Relaxed structures from a DFT study of an N dangling bond (backed by two Si and one Al) near the interface of Si3N4 on the polar faces of Al0.25Ga0.75N

They can include metastable forms and reference structures, such as a clean host or a free molecule. Learned potentials proposed many of the starting structures, and made any amorphous part.

A reaction's end (Al20Ga55H22N146Si50, charge +1), relaxed in r2SCAN under constraints:
293
Lattice="11.4786 0 0 -0.4415 11.4701 0 -0.3003 -0.2072 23.7841" pbc="T T T"
H 7.283 10.319 0.02
N 10.195 1.199 0.475
N 0.038 6.63 0.541
N 9.17 4.406 0.681
N 6.987 1.981 0.78
N 3.827 2.715 0.835
N 0.746 3.522 0.84
N 6.085 5.026 0.766
N 2.125 8.899 0.838
N 10.563 9.682 0.819
N 4.3 11.082 0.779
N 8.302 7.371 0.919
N 5.242 8.044 0.906
N 1.636 0.42 0.951
N 3.097 5.805 0.953
N 7.468 10.424 1.006
Ga 8.738 2.498 1.245
Ga 10.137 7.859 1.332
Al 9.25 10.968 1.315
Ga 6.537 0.278 1.423
Ga 3.362 0.896 1.445
Al 0.399 1.682 1.358
Ga 5.687 3.188 1.4
Ga 10.947 4.873 1.402
Ga 7.833 5.573 1.445
Al 4.767 6.272 1.449
Ga 1.784 7.054 1.376
Al 0.838 10.186 1.413
Ga 2.573 4.092 1.46
Ga 6.986 8.634 1.541
Ga 3.901 9.332 1.496
N 9.233 10.94 3.232
N 0.364 1.756 3.273
N 8.794 2.516 3.252
N 10.968 4.848 3.313
N 10.108 7.845 3.291
N 0.866 10.081 3.323
N 6.53 0.209 3.37
N 3.492 0.958 3.388
N 5.664 3.323 3.357
N 2.579 4.061 3.406
N 7.827 5.549 3.367
N 4.825 6.331 3.369
N 1.74 7.115 3.37
N 6.951 8.615 3.449
N 3.9 9.324 3.42
Ga 1.688 0.448 3.928
Ga 10.102 1.244 3.942
Ga 7.001 2.015 3.93
Al 3.045 5.833 3.929
Ga 10.552 9.652 3.93
Ga 3.906 2.757 3.991
Ga 0.807 3.52 3.97
Ga 9.205 4.289 3.951
Al 6.09 5.059 3.973
Ga -0.029 6.611 3.993
Ga 8.336 7.346 3.973
Al 5.22 8.082 4.011
Al 2.141 8.86 3.997
Ga 7.46 10.436 3.966
Ga 4.348 11.146 4.035
N 1.703 0.464 5.902
N 10.109 1.232 5.896
N 6.997 1.963 5.902
N 3.901 2.755 5.935
N 0.785 3.547 5.927
N 9.262 4.304 5.901
N 6.113 5.049 5.859
N 3.005 5.849 5.854
N -0.021 6.562 5.945
N 8.345 7.364 5.91
N 5.198 8.134 5.89
N 2.17 8.857 5.9
N 10.548 9.655 5.883
N 7.432 10.459 5.918
N 4.376 11.135 5.988
Al 6.558 0.217 6.527
Ga 8.773 2.503 6.51
Ga 5.679 3.264 6.528
Ga 2.578 4.058 6.527
Al 10.992 4.806 6.523
Ga 7.883 5.562 6.492
Ga 4.782 6.327 6.518
Al 1.73 7.102 6.498
Ga 10.122 7.877 6.53
Ga 6.984 8.646 6.498
Al 3.9 9.37 6.522
Ga 9.222 10.92 6.537
Ga 3.463 0.968 6.569
Ga 0.396 1.741 6.565
Ga 0.842 10.149 6.557
N 6.554 0.219 8.431
N 11.007 4.795 8.422
N 7.842 5.559 8.428
N 1.74 7.104 8.391
N 6.955 8.629 8.442
N 3.931 9.335 8.411
N 3.439 1.009 8.543
N 0.437 1.705 8.546
N 8.775 2.506 8.454
N 5.644 3.291 8.489
N 2.626 4.016 8.495
N 4.839 6.325 8.478
N 10.118 7.915 8.474
N 0.861 10.201 8.538
N 9.229 10.921 8.49
Ga 9.213 4.317 9.022
Al 6.121 5.042 9.037
Ga -0.026 6.61 9.029
Ga 8.324 7.367 9.008
Al 5.231 8.103 9.034
Ga 10.103 1.238 9.11
Ga 6.995 2.005 9.078
Al 3.917 2.769 9.098
Ga 0.856 3.525 9.136
Ga 3.037 5.826 9.094
Ga 2.172 8.865 9.129
Ga 7.447 10.408 9.068
Ga 4.33 11.129 9.059
Al 1.736 0.459 9.182
Ga 10.57 9.695 9.183
N 9.209 4.316 10.948
N 6.147 5.012 10.928
N 8.352 7.388 10.921
N 5.222 8.103 10.917
N 3.929 2.785 11.018
N -0.003 6.648 10.955
N 7.458 10.408 11.03
N 4.294 11.044 11.001
N 1.728 0.463 11.146
N 10.092 1.299 11.059
N 7.056 1.989 11.052
N 0.839 3.506 11.148
N 2.991 5.851 11.052
N 2.186 8.816 11.093
N 10.563 9.757 11.209
Ga 6.503 0.166 11.543
Ga 10.975 4.876 11.524
Ga 3.544 0.978 11.649
Al 8.802 2.581 11.567
Ga 5.711 3.255 11.631
Ga 7.874 5.626 11.558
Ga 4.813 6.293 11.555
Ga 10.102 7.902 11.598
Ga 6.987 8.603 11.562
Al 0.368 1.72 11.67
Al 1.686 7.076 11.688
Al 3.934 9.246 11.711
Ga 2.623 4.077 11.775
Ga 9.143 11.028 11.754
Ga 0.933 10.097 11.86
H 0.228 1.54 13.248
H 4.072 1.373 13.339
N 6.143 0.014 13.378
N 8.927 2.941 13.377
H 3.055 10.741 13.446
H 3.794 10.872 13.402
N 10.763 5.193 13.453
N 8.056 5.77 13.489
N 5.132 6.052 13.451
N 9.96 7.799 13.495
N 6.945 8.287 13.451
N 3.966 8.453 13.492
N 1.365 7.089 13.565
N 5.633 3.18 13.732
N 2.995 4.311 13.682
N 9.02 -0.014 13.802
N 1.45 9.696 13.835
H -0.045 4.527 13.867
Si 9.129 4.555 13.932
H 6.602 3.419 13.964
Si 8.354 7.423 14.01
Si 5.421 7.652 14.033
Si -0.247 6.822 14.129
Si 4.625 4.633 14.233
Si 5.503 1.344 14.346
H 0.452 2.656 14.293
Si 2.424 8.269 14.301
H 9.319 10.964 14.354
Si 8.828 1.708 14.546
Si 6.951 11.171 14.485
N 0.551 3.395 15.005
N 7.227 1.369 15.098
Si 2.157 3.937 15.141
Si 0.849 10.54 15.13
N 1.522 0.753 15.35
N 10.633 10.635 15.548
N 9.183 4.314 15.601
N 4.638 0.468 15.745
N 3.335 2.752 15.703
N 8.44 7.851 15.716
N 10.088 1.835 15.751
N 5.662 7.653 15.752
N 6.566 10.171 15.784
N -0.409 6.786 15.878
Si 10.602 3.456 16.026
N 4.716 4.828 15.962
N 2.787 8.02 16.029
Si -0.117 0.796 16.127
Si 3.011 1.162 16.115
H 9.022 5.107 16.208
N 1.944 5.271 16.266
Si 7.008 8.58 16.297
Si 4.534 3.337 16.842
Si 9.779 7.579 16.758
Si 4.357 7.929 16.757
N 1.244 9.993 16.767
Si 5.24 10.868 16.757
H 6.399 2.041 16.907
Si 0.479 5.757 17.018
Si 3.445 5.399 17.068
Si -0.403 10.195 17.172
N 4.212 9.582 17.377
N 11.061 4.207 17.467
Si 2.479 9.146 17.462
N 5.68 2.345 17.57
H 6.795 6.038 17.696
N 2.57 1.354 17.763
N 10.263 8.91 17.805
N -0.162 0.321 17.86
N 6.832 0.113 18.021
N 3.476 3.989 18.044
N 9.38 6.427 17.95
N 4.059 6.699 17.965
N 7.058 8.762 18.009
H 1.986 0.624 18.148
H 8.718 2.139 18.527
N 0.587 6.749 18.45
Si 7.909 5.985 18.655
Si 7.351 10.356 18.733
Si 2.65 2.719 18.792
Si 10.046 3.883 18.909
Si 5.899 1.263 19.009
N 9.627 2.204 18.978
N 8.34 4.422 19.199
Si 10.549 6.508 19.235
N 2.096 8.839 19.199
Si 10.343 0.685 19.282
N 8.959 10.672 19.36
Si 10.086 9.292 19.509
Si 6.487 8.123 19.579
Si 4.264 6.279 19.69
N 4.963 -0.071 19.81
N 1.282 3.02 19.821
Si 1.59 7.262 19.804
N 10.917 4.972 19.934
N 3.8 2.293 19.968
N 5.407 4.896 20.014
N 2.551 5.852 20.126
N 7.482 6.857 20.108
N 4.88 7.923 20.136
N 6.382 2.472 20.221
N 9.884 7.766 20.183
N 6.626 9.753 20.175
Si 7.1 4.035 20.299
N 2.126 0.316 20.354
Si 1.702 10.059 20.438
Si 1.111 4.647 20.473
N -0.045 9.886 20.453
Si 4.877 3.364 20.61
Si 3.758 0.734 20.651
Si 4.767 9.734 20.665
Si 1.111 1.589 20.91
N 10.972 0.931 20.998
H -0.403 10.702 20.967
Si 8.678 7.368 21.334
N 0.692 7.364 21.418
H 0.154 8.23 21.38
N 3.122 9.879 21.534
Si 7.247 10.094 21.776
N 8.354 0.282 22.02
N 7.337 4.312 22.035
N 0.765 4.825 22.186
N 9.536 6.024 22.22
N 8.191 8.745 22.179
N 4.058 0.941 22.328
N 4.494 3.644 22.265
N 5.517 10.147 22.264
H 7.554 0.823 22.369
Si 9.795 1.253 22.38
N 1.654 2.29 22.396
N 10.099 3.033 22.379
H 5.461 6.134 22.389
Si -0.173 6.238 22.508
Si 8.948 4.399 22.692
Si 5.755 4.745 22.799
Si 4.038 10.828 22.815
Si 3.411 2.41 22.901
Si 0.358 3.346 22.901
H 1.901 8.672 23.6
H 10.211 9.452 23.578
H 7.944 7.323 23.693
H 4.973 7.899 23.67

A reaction's end (Al20Ga55H22N146Si50, charge +1), relaxed in r2SCAN:
293
Lattice="11.4786 0 0 -0.4415 11.4701 0 -0.3003 -0.2072 23.7841" pbc="T T T"
H 7.26 10.321 0.02
N 10.194 1.2 0.475
N 0.039 6.631 0.541
N 9.171 4.407 0.683
N 6.986 1.982 0.78
N 3.829 2.715 0.839
N 0.746 3.522 0.841
N 6.086 5.027 0.77
N 2.123 8.899 0.836
N 10.56 9.682 0.816
N 4.301 11.082 0.781
N 1.633 0.418 0.944
N 3.099 5.806 0.942
N 8.3 7.37 0.917
N 5.24 8.043 0.906
N 7.463 10.424 1.004
Ga 8.736 2.499 1.242
Ga 10.136 7.859 1.326
Al 9.246 10.968 1.308
Ga 6.534 0.281 1.424
Ga 3.356 0.895 1.44
Al 0.402 1.679 1.354
Ga 5.686 3.189 1.399
Ga 10.948 4.873 1.399
Ga 7.832 5.572 1.444
Al 4.76 6.271 1.447
Ga 1.79 7.05 1.37
Al 0.837 10.189 1.407
Ga 2.576 4.099 1.456
Ga 6.983 8.633 1.538
Ga 3.899 9.33 1.492
N 9.224 10.939 3.227
N 0.355 1.757 3.27
N 8.786 2.517 3.251
N 10.962 4.847 3.31
N 10.1 7.843 3.286
N 0.859 10.077 3.32
N 6.525 0.209 3.37
N 3.489 0.956 3.385
N 5.66 3.321 3.357
N 2.574 4.057 3.403
N 7.822 5.547 3.366
N 4.822 6.329 3.369
N 1.734 7.113 3.367
N 6.945 8.614 3.447
N 3.895 9.321 3.418
Ga 1.682 0.447 3.912
Ga 10.093 1.244 3.933
Ga 6.995 2.015 3.929
Ga 9.2 4.288 3.947
Al 3.04 5.83 3.918
Ga 10.543 9.65 3.918
Ga 3.9 2.756 3.985
Ga 0.803 3.521 3.959
Al 6.085 5.057 3.97
Ga -0.034 6.61 3.982
Ga 8.33 7.343 3.966
Al 5.214 8.078 4.007
Al 2.135 8.856 3.988
Ga 7.452 10.435 3.961
Ga 4.342 11.144 4.027
N 2.998 5.844 5.845
N 1.694 0.464 5.891
N 10.093 1.232 5.888
N 6.986 1.959 5.905
N 3.894 2.753 5.932
N 0.775 3.55 5.917
N 9.252 4.302 5.9
N 6.105 5.043 5.857
N -0.031 6.56 5.935
N 8.334 7.359 5.904
N 5.191 8.128 5.889
N 2.164 8.852 5.893
N 10.532 9.652 5.874
N 7.418 10.458 5.917
N 4.369 11.13 5.983
Al 6.545 0.215 6.526
Ga 0.381 1.746 6.538
Ga 8.759 2.504 6.505
Ga 5.668 3.261 6.528
Ga 2.569 4.055 6.519
Al 10.982 4.806 6.515
Ga 7.872 5.558 6.488
Ga 4.772 6.319 6.51
Al 1.721 7.093 6.481
Ga 10.111 7.87 6.514
Ga 6.977 8.643 6.489
Al 3.895 9.366 6.511
Ga 0.83 10.146 6.527
Ga 9.207 10.92 6.522
Ga 3.458 0.965 6.552
N 6.533 0.217 8.443
N 10.994 4.797 8.415
N 7.825 5.554 8.427
N 1.728 7.093 8.374
N 6.948 8.625 8.437
N 3.927 9.329 8.405
N 3.431 1 8.526
N 0.413 1.714 8.512
N 8.756 2.508 8.455
N 5.632 3.284 8.495
N 2.614 4.011 8.488
N 4.826 6.312 8.471
N 10.104 7.903 8.459
N 0.843 10.193 8.509
N 9.206 10.922 8.48
Ga 9.202 4.321 9.02
Al 6.107 5.035 9.044
Ga -0.035 6.607 9.022
Ga 8.313 7.357 9.003
Al 5.227 8.085 9.016
Al 1.712 0.469 9.116
Ga 10.089 1.242 9.089
Ga 6.982 2.004 9.079
Al 3.899 2.76 9.096
Ga 0.843 3.527 9.124
Ga 3.025 5.82 9.096
Ga 2.16 8.854 9.076
Ga 10.544 9.684 9.134
Ga 7.427 10.402 9.061
Ga 4.308 11.122 9.066
N 9.202 4.324 10.946
N 6.133 4.995 10.94
N 8.345 7.382 10.914
N 5.225 8.074 10.894
N 1.679 0.475 11.041
N 10.072 1.301 11.042
N 3.903 2.764 11.008
N -0.01 6.656 10.95
N 7.429 10.412 11.039
N 4.277 11.029 11.035
N 7.044 1.982 11.081
N 0.822 3.506 11.133
N 2.966 5.859 11.052
N 2.172 8.822 11.052
N 10.534 9.749 11.168
Ga 6.48 0.18 11.524
Ga 10.974 4.881 11.526
Al 0.351 1.723 11.639
Al 8.801 2.594 11.565
Ga 5.668 3.238 11.62
Ga 7.861 5.623 11.579
Ga 4.792 6.275 11.575
Ga 10.092 7.892 11.598
Ga 6.983 8.588 11.554
Al 3.933 9.205 11.642
Ga 0.902 10.136 11.649
Ga 3.467 0.971 11.665
Al 1.67 7.097 11.691
Ga 9.132 11.03 11.71
Ga 2.605 4.075 11.789
H 0.255 1.488 13.217
H 3.616 1.021 13.26
N 8.975 2.96 13.37
N 6.972 8.315 13.447
N 6.076 0.01 13.463
N 10.812 5.23 13.458
N 8.093 5.785 13.49
N 5.09 6.083 13.457
N 9.982 7.85 13.496
N 4.044 8.615 13.482
H 4.94 10.727 13.506
N 1.364 7.26 13.562
N 2.964 4.301 13.665
H 2.479 10.611 13.741
N 9.03 -0.002 13.795
N 5.58 3.127 13.757
N 1.717 9.928 13.848
H 6.557 3.397 13.935
H 0.005 4.567 13.876
Si 9.168 4.586 13.93
Si 8.381 7.435 14.003
Si 5.444 7.662 14.016
Si -0.222 6.881 14.129
Si 4.57 4.68 14.225
H 0.456 2.652 14.287
Si 2.531 8.307 14.301
H 9.342 10.959 14.315
Si 5.625 1.422 14.548
Si 8.886 1.733 14.535
Si 7.011 11.171 14.54
N 0.563 3.385 15.001
N 7.294 1.382 15.088
Si 2.179 3.913 15.122
Si 0.888 10.597 15.184
N 1.54 0.79 15.396
N 10.674 10.631 15.536
N 9.208 4.313 15.595
N 3.382 2.743 15.706
N 5.684 7.665 15.742
N 8.459 7.86 15.716
N 4.672 0.475 15.777
N 10.11 1.833 15.759
N 6.592 10.18 15.812
N -0.393 6.802 15.877
Si 10.628 3.461 16.026
N 4.704 4.85 15.958
N 2.826 8.027 16.015
Si -0.1 0.805 16.153
Si 3.028 1.195 16.166
H 9.037 5.097 16.211
N 1.944 5.261 16.247
Si 7.028 8.572 16.305
Si 9.791 7.578 16.759
Si 4.387 7.929 16.756
N 1.266 9.977 16.773
Si 5.268 10.858 16.81
Si 4.537 3.367 16.856
H 6.464 2.123 16.982
Si 0.494 5.759 17.011
Si 3.433 5.411 17.063
Si -0.387 10.185 17.18
N 4.236 9.58 17.394
N 11.076 4.208 17.469
Si 2.51 9.135 17.472
N 5.692 2.383 17.595
H 6.808 6.041 17.696
N 2.59 1.359 17.8
N 10.269 8.912 17.808
N -0.153 0.311 17.864
N 9.393 6.425 17.949
N 6.845 0.13 18.041
N 4.057 6.709 17.966
N 7.069 8.767 18.015
N 3.477 4.013 18.057
H 2.053 0.614 18.218
N 0.602 6.752 18.447
H 8.716 2.142 18.569
Si 7.921 5.985 18.657
Si 7.363 10.36 18.748
Si 2.669 2.74 18.807
Si 10.059 3.886 18.91
Si 5.897 1.281 19.033
N 9.645 2.205 18.974
N 8.351 4.421 19.201
Si 10.564 6.509 19.233
N 2.108 8.841 19.203
Si 10.354 0.684 19.292
N 8.97 10.673 19.367
Si 10.096 9.291 19.516
Si 6.496 8.122 19.586
Si 4.272 6.276 19.691
N 4.971 -0.07 19.817
N 1.299 3.025 19.834
Si 1.6 7.263 19.808
N 10.929 4.974 19.934
N 3.829 2.293 19.968
N 5.422 4.899 20.022
N 2.561 5.856 20.135
N 7.494 6.857 20.107
N 4.89 7.922 20.141
N 6.404 2.474 20.244
N 9.895 7.764 20.181
N 6.634 9.753 20.182
Si 7.109 4.045 20.306
N 2.136 0.318 20.365
Si 1.714 10.06 20.445
Si 1.122 4.652 20.48
N -0.034 9.888 20.454
Si 4.895 3.369 20.622
Si 3.768 0.736 20.659
Si 4.775 9.73 20.672
Si 1.122 1.593 20.919
N 10.983 0.932 21.003
H -0.392 10.704 20.97
Si 8.69 7.367 21.334
N 0.702 7.366 21.421
H 0.159 8.229 21.381
N 3.131 9.878 21.54
Si 7.256 10.094 21.782
N 8.362 0.284 22.017
N 7.343 4.325 22.042
N 0.77 4.827 22.189
N 9.544 6.026 22.22
N 8.204 8.746 22.179
N 4.066 0.943 22.334
N 4.499 3.648 22.272
N 5.525 10.147 22.27
H 7.558 0.829 22.352
Si 9.8 1.256 22.384
N 1.663 2.294 22.401
N 10.103 3.035 22.379
H 5.461 6.141 22.396
Si -0.166 6.24 22.509
Si 8.954 4.403 22.695
Si 5.758 4.753 22.803
Si 4.045 10.83 22.82
Si 3.417 2.413 22.906
Si 0.364 3.349 22.903
H 1.899 8.673 23.599
H 10.208 9.452 23.575
H 7.94 7.321 23.69
H 4.969 7.894 23.67

A reaction's end (Al20Ga55H22N146Si50, charge +1), relaxed in r2SCAN:
293
Lattice="11.4786 0 0 -0.4415 11.4701 0 -0.3003 -0.2072 23.7841" pbc="T T T"
H 7.254 10.326 0.017
N 10.195 1.2 0.473
N 0.041 6.631 0.54
N 9.173 4.407 0.681
N 6.988 1.983 0.776
N 3.831 2.716 0.836
N 0.748 3.521 0.839
N 6.088 5.028 0.767
N 2.123 8.9 0.834
N 10.56 9.682 0.813
N 4.303 11.082 0.78
N 1.634 0.418 0.942
N 3.099 5.807 0.939
N 8.301 7.371 0.914
N 5.24 8.043 0.903
N 7.464 10.425 1
Ga 8.737 2.5 1.238
Ga 10.137 7.859 1.323
Al 9.245 10.968 1.303
Ga 6.535 0.283 1.421
Ga 3.356 0.896 1.435
Al 0.402 1.679 1.352
Ga 5.688 3.19 1.394
Ga 10.95 4.873 1.397
Ga 7.834 5.573 1.441
Al 4.761 6.271 1.443
Ga 1.791 7.051 1.368
Al 0.837 10.189 1.404
Ga 2.577 4.1 1.452
Ga 6.983 8.633 1.533
Ga 3.899 9.331 1.489
N 8.785 2.519 3.246
N 9.223 10.94 3.223
N 0.353 1.758 3.267
N 10.961 4.848 3.308
N 10.099 7.844 3.284
N 0.857 10.078 3.317
N 6.524 0.211 3.367
N 3.487 0.958 3.381
N 5.659 3.324 3.352
N 2.573 4.06 3.399
N 7.822 5.549 3.364
N 4.821 6.331 3.366
N 1.733 7.115 3.366
N 6.944 8.615 3.442
N 3.894 9.322 3.416
Ga 1.679 0.448 3.906
Ga 10.091 1.245 3.927
Ga 6.994 2.018 3.924
Ga 9.198 4.29 3.944
Al 3.04 5.832 3.915
Ga 10.541 9.651 3.915
Ga 3.9 2.759 3.978
Ga 0.802 3.523 3.955
Al 6.084 5.059 3.966
Ga -0.036 6.612 3.979
Ga 8.327 7.345 3.964
Al 5.213 8.079 4.004
Al 2.134 8.858 3.985
Ga 7.45 10.436 3.955
Ga 4.341 11.146 4.022
N 2.996 5.847 5.843
N 1.688 0.466 5.884
N 10.088 1.234 5.881
N 6.983 1.963 5.897
N 3.892 2.758 5.923
N 0.771 3.553 5.912
N 9.248 4.305 5.896
N 6.102 5.046 5.854
N -0.034 6.562 5.933
N 8.329 7.362 5.903
N 5.189 8.131 5.887
N 2.161 8.855 5.891
N 10.527 9.655 5.872
N 7.414 10.459 5.91
N 4.366 11.133 5.976
Al 6.543 0.219 6.517
Ga 3.453 0.971 6.539
Ga 0.374 1.749 6.53
Ga 8.755 2.506 6.502
Ga 5.665 3.264 6.525
Ga 2.566 4.057 6.512
Al 10.977 4.808 6.512
Ga 7.868 5.56 6.487
Ga 4.77 6.321 6.508
Al 1.717 7.096 6.476
Ga 10.107 7.871 6.51
Ga 6.974 8.647 6.49
Al 3.893 9.37 6.506
Ga 0.825 10.148 6.521
Ga 9.2 10.924 6.518
N 6.532 0.223 8.425
N 8.751 2.511 8.449
N 10.987 4.8 8.413
N 7.821 5.556 8.428
N 1.722 7.096 8.372
N 6.943 8.63 8.44
N 3.924 9.334 8.402
N 3.422 1.01 8.507
N 0.402 1.718 8.502
N 5.627 3.288 8.489
N 2.608 4.014 8.481
N 4.823 6.317 8.473
N 10.098 7.905 8.456
N 0.836 10.194 8.508
N 9.196 10.927 8.475
Ga 9.196 4.319 9.021
Al 6.104 5.035 9.044
Ga -0.042 6.608 9.017
Ga 8.307 7.359 9.002
Al 5.224 8.089 9.013
Ga 4.308 11.143 9.043
Al 1.706 0.479 9.096
Ga 10.08 1.245 9.089
Ga 6.977 2.004 9.082
Al 3.895 2.765 9.09
Ga 0.836 3.528 9.117
Ga 3.019 5.819 9.086
Ga 2.158 8.857 9.061
Ga 10.528 9.688 9.124
Ga 7.415 10.414 9.07
N 9.197 4.323 10.95
N 6.126 5.002 10.944
N -0.014 6.657 10.948
N 8.339 7.382 10.916
N 5.213 8.085 10.905
N 1.666 0.483 11.016
N 10.063 1.304 11.04
N 3.896 2.768 11
N 2.958 5.86 11.045
N 7.415 10.417 11.039
N 4.258 11.055 10.992
N 7.037 1.986 11.062
N 0.816 3.507 11.124
N 2.177 8.827 11.061
N 10.516 9.751 11.159
Ga 10.969 4.877 11.522
Ga 6.456 0.18 11.589
Al 0.34 1.725 11.632
Al 8.785 2.59 11.571
Ga 5.666 3.231 11.622
Ga 7.86 5.623 11.581
Ga 4.784 6.273 11.554
Ga 10.088 7.894 11.591
Ga 6.985 8.599 11.554
Al 3.942 9.271 11.569
Ga 0.881 10.15 11.582
Ga 3.455 0.973 11.662
Al 1.664 7.095 11.674
Ga 9.11 11.042 11.732
Ga 2.599 4.067 11.782
H 3.529 1.009 13.248
H 0.266 1.488 13.209
N 6.082 0.034 13.431
N 8.962 2.948 13.381
N 6.994 8.286 13.446
N 10.816 5.219 13.457
N 8.094 5.779 13.497
N 5.017 6.105 13.455
N 10.005 7.839 13.491
N 1.388 7.244 13.56
N 4.096 8.685 13.554
N 5.572 3.135 13.738
N 2.95 4.292 13.66
N 9.024 -0.005 13.79
H 2.484 10.623 13.76
H 6.547 3.398 13.934
H 0.004 4.549 13.874
Si 9.165 4.571 13.934
H 4.35 9.608 13.949
N 1.751 9.913 13.897
Si 8.41 7.424 14.008
Si 5.524 7.6 14.047
Si -0.213 6.861 14.13
Si 4.555 4.657 14.219
H 0.456 2.643 14.293
H 9.318 10.959 14.329
Si 2.48 8.294 14.359
Si 5.652 1.367 14.488
Si 6.96 11.181 14.481
Si 8.861 1.722 14.559
N 0.56 3.381 15.002
Si 2.175 3.903 15.124
N 7.29 1.386 15.155
Si 0.899 10.599 15.207
N 1.542 0.79 15.404
N 9.214 4.314 15.6
N 10.686 10.621 15.55
N 3.376 2.745 15.707
N 8.477 7.866 15.714
N 4.668 0.468 15.774
N 10.11 1.827 15.765
N 5.708 7.652 15.759
N 6.592 10.179 15.787
N 4.708 4.845 15.949
N -0.378 6.801 15.877
Si 10.628 3.453 16.03
N 2.84 8.021 16.031
Si -0.1 0.799 16.159
Si 3.04 1.192 16.164
H 9.045 5.098 16.216
N 1.949 5.259 16.247
Si 7.05 8.594 16.302
Si 4.543 3.356 16.848
Si 9.805 7.58 16.763
Si 4.406 7.919 16.775
N 1.28 9.976 16.794
Si 5.281 10.865 16.793
H 6.446 2.09 16.951
Si 0.5 5.75 17.016
Si 3.44 5.401 17.062
Si -0.376 10.184 17.195
N 4.254 9.572 17.392
N 11.08 4.204 17.471
Si 2.529 9.142 17.495
N 5.697 2.372 17.589
H 6.818 6.04 17.693
N 2.598 1.355 17.801
N 10.281 8.908 17.816
N -0.147 0.309 17.872
N 9.403 6.424 17.948
N 6.854 0.124 18.039
N 4.067 6.698 17.969
N 7.084 8.77 18.013
N 3.488 4.008 18.056
H 2.057 0.613 18.217
N 0.611 6.748 18.45
H 8.739 2.135 18.526
Si 7.93 5.984 18.655
Si 7.371 10.361 18.748
Si 2.675 2.736 18.805
Si 10.064 3.882 18.914
Si 5.909 1.278 19.023
N 9.648 2.201 18.978
N 8.358 4.421 19.201
Si 10.571 6.506 19.235
N 2.12 8.837 19.214
Si 10.358 0.682 19.297
N 8.977 10.669 19.373
Si 10.102 9.288 19.524
Si 6.505 8.122 19.584
Si 4.281 6.27 19.695
N 4.977 -0.07 19.814
N 1.301 3.022 19.831
Si 1.608 7.258 19.814
N 10.935 4.972 19.936
N 3.825 2.296 19.976
N 5.43 4.897 20.022
N 2.569 5.851 20.138
N 7.501 6.857 20.105
N 4.897 7.92 20.137
N 6.406 2.471 20.24
N 9.903 7.76 20.185
N 6.64 9.752 20.182
Si 7.115 4.04 20.303
N 2.142 0.314 20.368
Si 1.128 4.647 20.48
N -0.027 9.884 20.461
Si 1.721 10.059 20.455
Si 4.9 3.366 20.622
Si 3.775 0.738 20.658
Si 4.783 9.732 20.671
Si 1.128 1.591 20.918
N 10.989 0.931 21.005
H -0.384 10.704 20.973
Si 8.695 7.364 21.334
N 0.709 7.364 21.424
H 0.168 8.228 21.384
N 3.139 9.876 21.544
Si 7.263 10.093 21.781
N 8.367 0.282 22.015
N 7.348 4.32 22.039
N 0.775 4.825 22.19
N 9.548 6.023 22.22
N 8.209 8.744 22.178
H 7.561 0.827 22.347
N 4.073 0.944 22.334
N 4.505 3.649 22.272
N 5.532 10.148 22.269
Si 9.804 1.255 22.383
N 1.667 2.293 22.4
N 10.107 3.033 22.378
H 5.476 6.144 22.392
Si -0.162 6.238 22.509
Si 8.957 4.401 22.693
Si 5.764 4.753 22.799
Si 4.051 10.831 22.819
Si 3.422 2.414 22.902
Si 0.368 3.347 22.902
H 1.901 8.673 23.597
H 10.208 9.451 23.572
H 7.942 7.322 23.687
H 4.966 7.895 23.665
